Relaxed surfaces of BaNiP (Cmce)

Miller indices refer to the conventional cell with roughly a = 9.8 Å, b = 7.4 Å, c = 7.4 Å. A slab's termination, or an adsorbate's site, needn't be the most stable one. Unless it was free, the lattice is the bulk crystal's, which may come from another functional.

A (100) slab with H added as an adsorbate (8 Ba, 1 H, 8 Ni and 8 P atoms), relaxed in RPBE with the first 14 atoms held:
25
Lattice="7.5157 0 0 0 7.5255 0 0 0 24.5476" pbc="T T F"
Ba 0 0 6.794
Ba 3.758 3.763 6.794
Ni 4.65 0.886 8.441
Ni 0.892 2.877 8.441
Ni 6.624 4.649 8.441
Ni 2.866 6.639 8.441
P 2.451 1.315 8.572
P 6.209 2.448 8.572
P 1.306 5.078 8.572
P 5.064 6.211 8.572
Ba 0 0 10.46
Ba 3.758 3.763 10.46
Ba 3.758 0 11.588
Ba 0 3.763 11.588
P 1.301 1.31 13.181
Ni 6.615 0.873 13.549
P 5.076 2.453 13.459
Ni 2.882 2.891 13.466
P 2.456 5.089 13.451
Ni 0.878 6.63 13.546
Ni 4.659 4.659 13.595
P 6.209 6.211 13.632
Ba 3.417 0.309 15.441
Ba 0.305 3.429 15.438
H 1.902 1.907 16.875

A (100) slab with H added as an adsorbate (8 Ba, 1 H, 8 Ni and 8 P atoms), relaxed in RPBE with the first 14 atoms held:
25
Lattice="7.5157 0 0 0 7.5255 0 0 0 24.5476" pbc="T T F"
Ba 0 0 6.794
Ba 3.758 3.763 6.794
Ni 4.65 0.886 8.441
Ni 0.892 2.877 8.441
Ni 6.624 4.649 8.441
Ni 2.866 6.639 8.441
P 2.451 1.315 8.572
P 6.209 2.448 8.572
P 1.306 5.078 8.572
P 5.064 6.211 8.572
Ba 0 0 10.46
Ba 3.758 3.763 10.46
Ba 3.758 0 11.588
Ba 0 3.763 11.588
P 1.287 1.297 13.254
P 5.055 2.447 13.375
P 2.45 5.068 13.377
Ni 6.626 0.889 13.58
Ni 4.663 4.663 13.617
Ni 0.894 6.642 13.578
P 6.213 6.216 13.66
Ni 2.83 2.839 13.904
Ba 3.67 0.085 15.266
Ba 0.08 3.679 15.267
H 2.598 2.609 15.495

A (100) slab with H added as an adsorbate (8 Ba, 1 H, 8 Ni and 8 P atoms), relaxed in RPBE with the first 14 atoms held:
25
Lattice="7.5157 0 0 0 7.5255 0 0 0 24.5476" pbc="T T F"
Ba 0 0 6.794
Ba 3.758 3.763 6.794
Ni 4.65 0.886 8.441
Ni 0.892 2.877 8.441
Ni 6.624 4.649 8.441
Ni 2.866 6.639 8.441
P 2.451 1.315 8.572
P 6.209 2.448 8.572
P 1.306 5.078 8.572
P 5.064 6.211 8.572
Ba 0 0 10.46
Ba 3.758 3.763 10.46
Ba 3.758 0 11.588
Ba 0 3.763 11.588
P 1.31 1.316 13.427
P 5.066 2.445 13.429
P 2.45 5.081 13.429
P 6.205 6.21 13.427
Ni 6.622 0.878 13.534
Ni 2.875 2.874 13.534
Ni 4.64 4.651 13.534
Ni 0.893 6.648 13.534
Ba 3.758 0 15.312
Ba 0 3.763 15.446
H 0 3.763 17.789

A (100) slab (8 Ba, 8 Ni and 8 P atoms), relaxed in RPBE with the first 14 atoms held:
24
Lattice="7.5157 0 0 0 7.5255 0 0 0 24.5476" pbc="T T F"
Ba 0 0 6.794
Ba 3.758 3.763 6.794
Ni 4.65 0.886 8.441
Ni 0.892 2.877 8.441
Ni 6.624 4.649 8.441
Ni 2.866 6.639 8.441
P 2.451 1.315 8.572
P 6.209 2.448 8.572
P 1.306 5.078 8.572
P 5.064 6.211 8.572
Ba 0 0 10.46
Ba 3.758 3.763 10.46
Ba 3.758 0 11.588
Ba 0 3.763 11.588
P 1.306 1.315 13.432
P 5.063 2.449 13.47
P 2.452 5.077 13.458
P 6.21 6.212 13.496
Ni 6.622 0.889 13.612
Ni 2.864 2.875 13.614
Ni 4.652 4.652 13.616
Ni 0.894 6.639 13.611
Ba 3.744 0.004 15.254
Ba 0.007 3.752 15.254
